Relaxed structures: I41/amd Sn(110) on P21/m Ir4Si5(001)

10 cells of Sn(110) on 6 of Ir4Si5(001), with [1-1-7] along [100]; the film is strained by −0.5% and −2.3% in the plane and +1.2% along its normal. The learned potential PET-MAD placed the film on the substrate, for up to three pairs of terminations. DFT then relaxed up to 6 Å on each side of the interface, with the rest of the substrate held and the rest of the film rigid, and the same atoms of each slab alone.

The interface (Ir48Si60Sn60), relaxed in r2SCAN+rVV10:
168
Lattice="0 11.7864 0 -10.8344 -5.8932 0 0 0 38.4" pbc="T T F"
Si -9.933 -1.658 7.422
Si -6.322 -1.658 7.422
Si -9.933 4.235 7.422
Si -6.322 4.235 7.422
Si -2.71 4.235 7.422
Si -2.71 10.128 7.422
Si -8.127 1.398 8.305
Si -4.516 1.398 8.305
Si -0.904 1.398 8.305
Si -8.127 7.291 8.305
Si -4.516 7.291 8.305
Si -0.904 7.291 8.305
Ir -8.126 -2.217 8.891
Ir -4.515 -2.217 8.891
Ir -8.126 3.676 8.891
Ir -4.515 3.676 8.891
Ir -0.903 3.676 8.891
Ir -0.903 9.569 8.891
Ir -9.935 0.121 8.956
Ir -6.324 0.121 8.956
Ir -2.712 0.121 8.956
Ir -9.935 6.014 8.956
Ir -6.324 6.014 8.956
Ir -2.712 6.014 8.956
Si -9.931 -3.49 9.977
Si -9.931 2.403 9.977
Si -6.32 2.403 9.977
Si -2.708 2.403 9.977
Si -6.32 8.296 9.977
Si -2.708 8.296 9.977
Si -8.126 -0.587 10.76
Si -4.514 -0.587 10.76
Si -8.126 5.306 10.76
Si -4.514 5.306 10.76
Si -0.903 5.306 10.76
Si -0.903 11.199 10.76
Ir -9.934 -5.193 11.695
Ir -8.126 -2.841 11.672
Ir -9.934 0.7 11.695
Ir -6.322 0.7 11.695
Ir -2.711 0.7 11.695
Ir -8.126 3.052 11.672
Ir -4.515 3.052 11.672
Ir -0.903 3.052 11.672
Ir -6.322 6.593 11.695
Ir -2.711 6.593 11.695
Ir -4.515 8.945 11.672
Ir -0.903 8.945 11.672
Si -9.931 -1.557 12.581
Si -6.32 -1.557 12.581
Si -9.931 4.336 12.581
Si -6.32 4.336 12.581
Si -2.709 4.336 12.581
Si -2.709 10.229 12.581
Si -8.126 1.319 13.345
Si -4.514 1.319 13.345
Si -0.903 1.319 13.345
Si -8.126 7.212 13.345
Si -4.514 7.212 13.345
Si -0.903 7.212 13.345
Ir -9.935 0.021 14.45
Ir -6.311 0.008 14.44
Ir -9.918 5.905 14.436
Ir -2.711 5.894 14.439
Ir -0.912 9.479 14.45
Ir -8.123 -2.309 14.466
Ir -4.5 -2.308 14.471
Ir -2.716 0.027 14.451
Ir -8.121 3.58 14.477
Ir -4.526 3.588 14.474
Ir -0.904 3.577 14.467
Ir -6.322 5.919 14.451
Si -9.927 -3.62 15.01
Si -9.936 2.281 15.02
Si -6.319 2.261 15.016
Si -2.72 2.285 15.041
Si -2.71 8.144 15.011
Si -6.308 8.179 15.029
Si -8.133 -0.458 16.05
Si -0.907 -0.439 16.023
Si -4.497 -0.469 16.07
Si -8.107 5.428 16.066
Si -4.509 5.44 16.073
Si -0.915 5.431 16.052
Si -0.943 8.747 16.745
Si -8.121 -3.068 16.786
Si -8.126 2.8 16.797
Si -4.563 2.824 16.802
Si -0.896 2.804 16.788
Si -4.451 8.733 16.802
Ir -9.93 -4.682 17.123
Ir -6.335 1.199 17.133
Ir -2.683 7.151 17.131
Ir -9.994 1.286 17.163
Ir -2.736 1.304 17.196
Ir -6.263 7.19 17.168
Ir -8.162 -1.155 18.303
Ir -4.335 -1.18 18.344
Ir -8.06 4.681 18.312
Ir -4.681 4.654 18.324
Ir -0.781 4.655 18.291
Ir -1.034 10.643 18.256
Si -10.015 3.306 18.526
Si -9.885 -2.783 18.644
Si -6.274 -2.577 18.587
Si -2.729 3.358 18.58
Si -6.38 3.057 18.71
Si -2.597 8.932 18.701
Sn -9.959 6.274 19.727
Sn -6.26 0.364 19.755
Sn -10.029 0.496 19.827
Sn -6.367 6.485 19.821
Sn -2.605 0.462 19.851
Sn -8.138 -2.815 20.764
Sn -4.487 9.019 20.756
Sn -8.984 3.534 20.942
Sn -1.073 3.717 20.939
Sn -4.59 4.037 21.026
Sn -1.601 7.869 21.087
Sn -7.59 1.331 22.257
Sn -3.641 1.633 22.354
Sn -10.618 -4.529 22.48
Sn -9.421 -0.926 22.709
Sn -2.704 5.624 22.729
Sn -0.57 10.188 22.691
Sn -6.957 4.694 22.787
Sn -4.977 -0.923 22.938
Sn -6.182 7.554 22.881
Sn -8.496 -4.282 24.676
Sn -7.235 -1.435 24.739
Sn -2.723 -1.293 24.741
Sn -10.38 1.669 24.652
Sn -1.793 1.723 24.692
Sn -5.984 1.8 24.736
Sn -0.732 4.564 24.712
Sn -3.802 7.664 24.732
Sn -9.255 4.537 24.753
Sn -4.857 4.679 24.82
Sn -9.858 -2.77 26.817
Sn -5.524 -2.77 26.817
Sn -8.774 0.176 26.817
Sn -4.441 0.176 26.817
Sn -0.107 0.176 26.817
Sn -7.691 3.123 26.817
Sn -3.357 3.123 26.817
Sn -6.608 6.07 26.817
Sn -2.274 6.07 26.817
Sn -1.19 9.016 26.817
Sn -7.693 -2.782 28.984
Sn -6.609 0.165 28.984
Sn -2.276 0.165 28.984
Sn -9.86 3.111 28.984
Sn -5.526 3.111 28.984
Sn -1.192 3.111 28.984
Sn -8.776 6.058 28.984
Sn -4.442 6.058 28.984
Sn -0.109 6.058 28.984
Sn -3.359 9.005 28.984
Sn -10.39 -4.242 30.997
Sn -9.307 -1.296 30.997
Sn -4.973 -1.296 30.997
Sn -8.223 1.651 30.997
Sn -3.889 1.651 30.997
Sn -7.14 4.598 30.997
Sn -2.806 4.598 30.997
Sn -6.056 7.544 30.997
Sn -1.723 7.544 30.997
Sn -0.639 10.491 30.997

The strained slab of I41/amd Sn(110) alone (Sn60), relaxed in r2SCAN+rVV10:
60
Lattice="0 11.7864 0 -10.8344 -5.8932 0 0 0 24" pbc="T T F"
Sn -8.159 -3.131 6.774
Sn -7.074 -0.185 6.773
Sn -2.742 -0.186 6.773
Sn -10.326 2.761 6.773
Sn -5.993 2.761 6.774
Sn -1.661 2.761 6.772
Sn -9.243 5.708 6.773
Sn -4.909 5.708 6.773
Sn -0.575 5.708 6.774
Sn -3.827 8.654 6.774
Sn -10.466 -4.057 8.755
Sn -9.381 -1.111 8.755
Sn -5.047 -1.11 8.756
Sn -8.298 1.836 8.755
Sn -3.965 1.836 8.756
Sn -7.215 4.783 8.756
Sn -2.881 4.783 8.755
Sn -6.131 7.729 8.756
Sn -1.797 7.73 8.755
Sn -0.714 10.676 8.755
Sn -8.445 -4.497 10.95
Sn -7.362 -1.55 10.95
Sn -1.944 1.397 10.95
Sn -5.194 4.344 10.949
Sn -0.861 4.343 10.95
Sn -3.027 -1.55 10.95
Sn -10.612 1.397 10.95
Sn -6.278 1.397 10.951
Sn -9.528 4.343 10.95
Sn -4.111 7.29 10.95
Sn -9.78 -2.641 13.012
Sn -5.447 -2.641 13.012
Sn -8.697 0.306 13.012
Sn -4.363 0.306 13.012
Sn -0.029 0.306 13.012
Sn -7.613 3.253 13.012
Sn -3.28 3.253 13.012
Sn -6.53 6.199 13.012
Sn -2.196 6.199 13.012
Sn -1.113 9.146 13.012
Sn -7.615 -2.652 15.18
Sn -6.532 0.294 15.18
Sn -2.198 0.294 15.18
Sn -9.782 3.241 15.18
Sn -5.448 3.241 15.18
Sn -1.114 3.241 15.18
Sn -8.698 6.187 15.18
Sn -4.365 6.188 15.18
Sn -0.031 6.187 15.18
Sn -3.281 9.134 15.18
Sn -10.312 -4.113 17.192
Sn -9.229 -1.166 17.192
Sn -4.895 -1.166 17.192
Sn -8.146 1.781 17.192
Sn -3.812 1.781 17.192
Sn -7.062 4.727 17.192
Sn -2.728 4.727 17.192
Sn -5.979 7.674 17.192
Sn -1.645 7.674 17.192
Sn -0.561 10.62 17.192

The interface (Ir48Si60Sn60), relaxed in r2SCAN+rVV10:
168
Lattice="0 11.7864 0 -10.8344 -5.8932 0 0 0 38.4" pbc="T T F"
Ir -8.124 -3.42 7.631
Ir -8.124 2.473 7.631
Ir -4.512 2.473 7.631
Ir -0.901 2.473 7.631
Ir -4.512 8.366 7.631
Ir -0.901 8.366 7.631
Si -9.928 -4.973 7.717
Si -9.928 0.921 7.717
Si -6.317 0.921 7.717
Si -2.705 0.921 7.717
Si -6.317 6.814 7.717
Si -2.705 6.814 7.717
Si -9.924 -1.677 8.433
Si -6.313 -1.677 8.433
Si -9.924 4.216 8.433
Si -6.313 4.216 8.433
Si -2.701 4.216 8.433
Si -2.701 10.109 8.433
Si -8.121 1.401 9.593
Si -4.509 1.401 9.593
Si -0.898 1.401 9.593
Si -8.121 7.294 9.593
Si -4.509 7.294 9.593
Si -0.898 7.294 9.593
Ir -8.124 -2.188 10.198
Ir -4.512 -2.188 10.198
Ir -9.928 0.095 10.154
Ir -6.316 0.095 10.154
Ir -2.705 0.095 10.154
Ir -8.124 3.705 10.198
Ir -4.512 3.705 10.198
Ir -0.901 3.705 10.198
Ir -9.928 5.988 10.154
Ir -6.316 5.988 10.154
Ir -2.705 5.988 10.154
Ir -0.901 9.598 10.198
Si -9.928 -3.471 11.222
Si -9.928 2.422 11.222
Si -6.316 2.422 11.222
Si -2.705 2.422 11.222
Si -6.316 8.315 11.222
Si -2.705 8.315 11.222
Si -8.125 -0.605 12.013
Si -4.513 -0.605 12.013
Si -8.125 5.288 12.013
Si -4.513 5.288 12.013
Si -0.902 5.288 12.013
Si -0.902 11.181 12.013
Ir -9.931 -5.208 12.915
Ir -8.126 -2.846 12.934
Ir -9.931 0.685 12.915
Ir -6.32 0.685 12.915
Ir -2.709 0.685 12.915
Ir -8.126 3.047 12.934
Ir -4.514 3.047 12.934
Ir -0.903 3.047 12.934
Ir -6.32 6.579 12.915
Ir -2.709 6.578 12.915
Ir -4.514 8.94 12.934
Ir -0.903 8.94 12.934
Si -9.93 -1.571 13.814
Si -6.317 -1.571 13.823
Si -9.936 4.318 13.789
Si -6.313 4.316 13.794
Si -2.707 4.322 13.819
Si -2.707 10.215 13.819
Si -8.124 1.313 14.589
Si -4.495 1.338 14.61
Si -0.911 1.36 14.602
Si -8.123 7.23 14.594
Si -4.502 7.249 14.604
Si -0.923 7.232 14.606
Ir -9.954 0.022 15.599
Ir -6.307 0.023 15.629
Ir -2.686 0.025 15.612
Ir -9.957 5.914 15.567
Ir -6.296 5.911 15.577
Ir -2.727 5.917 15.612
Ir -8.124 3.575 15.737
Ir -8.125 -2.296 15.805
Ir -4.518 -2.302 15.839
Ir -4.507 3.585 15.81
Ir -0.901 3.597 15.819
Ir -0.921 9.482 15.803
Si -9.927 -3.629 16.329
Si -9.939 2.271 16.3
Si -6.322 2.264 16.32
Si -6.334 8.146 16.341
Si -2.695 2.266 16.361
Si -2.72 8.155 16.366
Si -8.134 5.498 17.092
Si -8.134 -0.384 17.231
Si -4.492 -0.377 17.268
Si -0.864 -0.398 17.265
Si -4.569 5.512 17.264
Si -0.917 5.503 17.284
Si -4.511 2.704 18.139
Si -8.133 2.766 18.09
Si -0.905 8.544 18.149
Ir -9.858 -5.016 18.246
Si -8.143 -3.113 18.215
Si -0.85 2.669 18.185
Si -4.605 8.514 18.201
Ir -2.715 0.922 18.321
Ir -9.91 0.977 18.283
Ir -6.371 1.005 18.345
Ir -6.445 6.768 18.279
Ir -2.743 6.805 18.32
Sn -6.189 -1.516 19.713
Sn -10.212 -1.461 19.777
Sn -8.264 4.916 19.759
Sn -3.71 4.615 19.899
Sn -1.833 10.488 19.888
Sn -4.487 0.997 20.453
Sn -8.434 1.272 20.516
Sn -0.221 1.02 20.627
Sn -2.219 7.426 20.822
Sn -6.478 7.224 20.874
Sn -2.234 2.548 22.188
Sn -8.771 -3.403 22.268
Sn -10.612 2.376 22.449
Sn -5.275 5.102 22.437
Sn -0.926 5.218 22.405
Sn -7.471 -0.759 22.504
Sn -6.352 2.365 22.456
Sn -9.588 5.162 22.525
Sn -3.186 -0.672 22.584
Sn -4.263 8.355 22.644
Sn -10.8 -3.272 24.444
Sn -3.128 5.715 24.377
Sn -6.524 -3.309 24.517
Sn -9.648 -0.245 24.46
Sn -0.944 -0.226 24.541
Sn -7.45 5.61 24.499
Sn -5.326 -0.277 24.55
Sn -8.439 2.612 24.561
Sn -4.122 2.607 24.552
Sn -1.888 8.599 24.558
Sn -9.204 -4.883 26.594
Sn -8.121 -1.936 26.594
Sn -3.787 -1.936 26.594
Sn -7.038 1.01 26.594
Sn -2.704 1.01 26.594
Sn -10.288 3.957 26.594
Sn -5.954 3.957 26.594
Sn -1.621 3.957 26.594
Sn -4.871 6.903 26.594
Sn -0.537 6.904 26.594
Sn -10.29 -1.948 28.762
Sn -5.956 -1.948 28.762
Sn -9.206 0.999 28.762
Sn -4.872 0.999 28.762
Sn -0.539 0.999 28.762
Sn -8.123 3.945 28.762
Sn -3.789 3.945 28.762
Sn -7.039 6.892 28.762
Sn -2.706 6.892 28.762
Sn -1.622 9.838 28.762
Sn -8.653 -3.408 30.774
Sn -7.57 -0.462 30.774
Sn -3.236 -0.462 30.774
Sn -10.82 2.485 30.774
Sn -6.486 2.485 30.774
Sn -2.153 2.485 30.774
Sn -9.737 5.431 30.774
Sn -5.403 5.432 30.774
Sn -1.069 5.431 30.774
Sn -4.32 8.378 30.774

The interface (Ir48Si60Sn60), relaxed in r2SCAN+rVV10:
168
Lattice="0 11.7864 0 -10.8344 -5.8932 0 0 0 38.4" pbc="T T F"
Si -8.126 0.498 7.441
Si -4.514 0.498 7.441
Si -0.903 0.498 7.441
Si -8.126 6.391 7.441
Si -4.514 6.391 7.441
Si -0.903 6.391 7.441
Ir -9.932 -0.933 7.797
Ir -6.321 -0.933 7.797
Ir -2.71 -0.933 7.797
Ir -9.932 4.96 7.797
Ir -6.321 4.96 7.797
Ir -2.71 4.96 7.797
Ir -8.128 -3.44 8.863
Ir -8.128 2.453 8.863
Ir -4.516 2.453 8.863
Ir -0.905 2.453 8.863
Ir -4.516 8.347 8.863
Ir -0.905 8.347 8.863
Si -9.933 -4.97 9.211
Si -9.933 0.923 9.211
Si -6.322 0.923 9.211
Si -2.71 0.923 9.211
Si -6.322 6.816 9.211
Si -2.71 6.816 9.211
Si -9.931 -1.752 9.961
Si -6.319 -1.752 9.961
Si -9.931 4.141 9.961
Si -6.319 4.141 9.961
Si -2.708 4.141 9.961
Si -2.708 10.034 9.961
Si -8.125 1.442 10.976
Si -4.513 1.442 10.976
Si -0.902 1.442 10.976
Si -8.125 7.336 10.976
Si -4.513 7.336 10.976
Si -0.902 7.336 10.976
Ir -9.932 0.125 11.546
Ir -6.32 0.126 11.546
Ir -2.709 0.125 11.546
Ir -9.932 6.019 11.546
Ir -6.32 6.019 11.546
Ir -2.709 6.019 11.546
Ir -8.128 -2.188 11.589
Ir -4.516 -2.188 11.589
Ir -8.128 3.705 11.589
Ir -4.516 3.705 11.589
Ir -0.905 3.705 11.589
Ir -0.905 9.598 11.589
Si -9.931 -3.48 12.659
Si -9.931 2.413 12.659
Si -6.32 2.413 12.659
Si -2.709 2.413 12.659
Si -6.32 8.306 12.659
Si -2.709 8.306 12.659
Si -8.113 -0.598 13.437
Si -4.503 -0.605 13.445
Si -4.502 5.292 13.443
Si -0.897 5.293 13.445
Si -0.899 11.188 13.443
Si -8.117 5.293 13.45
Ir -9.931 -5.207 14.335
Ir -8.11 -2.865 14.304
Ir -9.919 0.69 14.315
Ir -6.309 0.688 14.333
Ir -2.701 0.692 14.339
Ir -4.499 3.043 14.333
Ir -6.305 6.578 14.343
Ir -2.699 6.582 14.338
Ir -4.492 8.921 14.327
Ir -0.899 8.937 14.348
Ir -8.107 3.042 14.364
Ir -0.901 3.045 14.37
Si -9.913 -1.571 15.216
Si -6.301 -1.574 15.233
Si -9.919 4.326 15.249
Si -6.303 4.33 15.264
Si -2.695 4.335 15.265
Si -2.703 10.229 15.254
Si -8.097 1.335 16.047
Si -4.504 1.379 16.043
Si -8.082 7.254 16.027
Si -0.913 7.257 16.045
Si -0.897 1.354 16.066
Si -4.499 7.254 16.061
Ir -8.081 -2.301 17.017
Ir -9.948 0.047 17.037
Ir -4.527 -2.308 17.063
Ir -6.276 0.049 17.096
Ir -2.738 0.066 17.107
Ir -4.504 3.617 17.071
Ir -9.902 5.948 17.087
Ir -2.683 5.936 17.103
Ir -6.299 5.954 17.118
Ir -0.9 9.5 17.113
Ir -8.09 3.567 17.15
Ir -0.888 3.572 17.16
Si -9.834 -3.583 17.789
Si -9.928 2.277 17.774
Si -2.754 8.237 17.804
Si -6.269 2.266 17.865
Si -2.698 2.306 17.85
Si -6.315 8.231 17.902
Si -8.091 -0.506 18.498
Si -0.908 -0.34 18.519
Si -8.12 5.509 18.549
Si -4.517 -0.545 18.599
Si -0.787 5.435 18.645
Si -4.558 5.459 18.601
Sn -4.427 3.034 19.936
Sn -0.766 8.949 19.929
Sn -8.149 2.826 19.98
Sn -0.028 3.128 20.105
Sn -2.694 6.569 20.182
Sn -6.379 -3.29 20.596
Sn -9.271 -0.089 20.76
Sn -4.708 0.181 21.086
Sn -0.629 0.217 21.064
Sn -7.771 5.807 21.109
Sn -5.54 4.43 22.535
Sn -1.446 4.441 22.475
Sn -7.49 -1.437 22.616
Sn -4.562 7.327 22.631
Sn -9.87 4.21 22.749
Sn -3.237 9.999 22.659
Sn -6.672 1.636 22.835
Sn -0.115 7.275 22.79
Sn -2.467 1.607 22.87
Sn -8.896 -4.045 23.014
Sn -10.064 -1.549 24.679
Sn -5.465 -1.58 24.756
Sn -3.449 4.278 24.793
Sn -7.679 4.364 24.82
Sn -2.395 7.168 24.797
Sn -6.624 7.255 24.836
Sn -1.264 10.166 24.842
Sn -0.277 1.243 24.866
Sn -8.86 1.287 24.865
Sn -4.584 1.305 24.906
Sn -8.243 -3.001 26.901
Sn -7.16 -0.054 26.901
Sn -2.826 -0.054 26.901
Sn -10.41 2.892 26.901
Sn -6.076 2.892 26.901
Sn -1.742 2.892 26.901
Sn -9.326 5.839 26.901
Sn -4.993 5.839 26.901
Sn -0.659 5.839 26.901
Sn -3.909 8.786 26.901
Sn -10.412 -3.013 29.068
Sn -6.078 -3.013 29.068
Sn -9.328 -0.066 29.068
Sn -4.995 -0.066 29.068
Sn -0.661 -0.066 29.068
Sn -8.245 2.881 29.068
Sn -3.911 2.881 29.068
Sn -7.161 5.827 29.068
Sn -2.828 5.827 29.068
Sn -1.744 8.774 29.068
Sn -8.775 -4.473 31.081
Sn -7.692 -1.526 31.081
Sn -3.358 -1.526 31.081
Sn -6.608 1.42 31.081
Sn -2.275 1.42 31.081
Sn -9.859 4.367 31.081
Sn -5.525 4.367 31.081
Sn -1.191 4.367 31.081
Sn -4.442 7.313 31.081
Sn -0.108 7.314 31.081
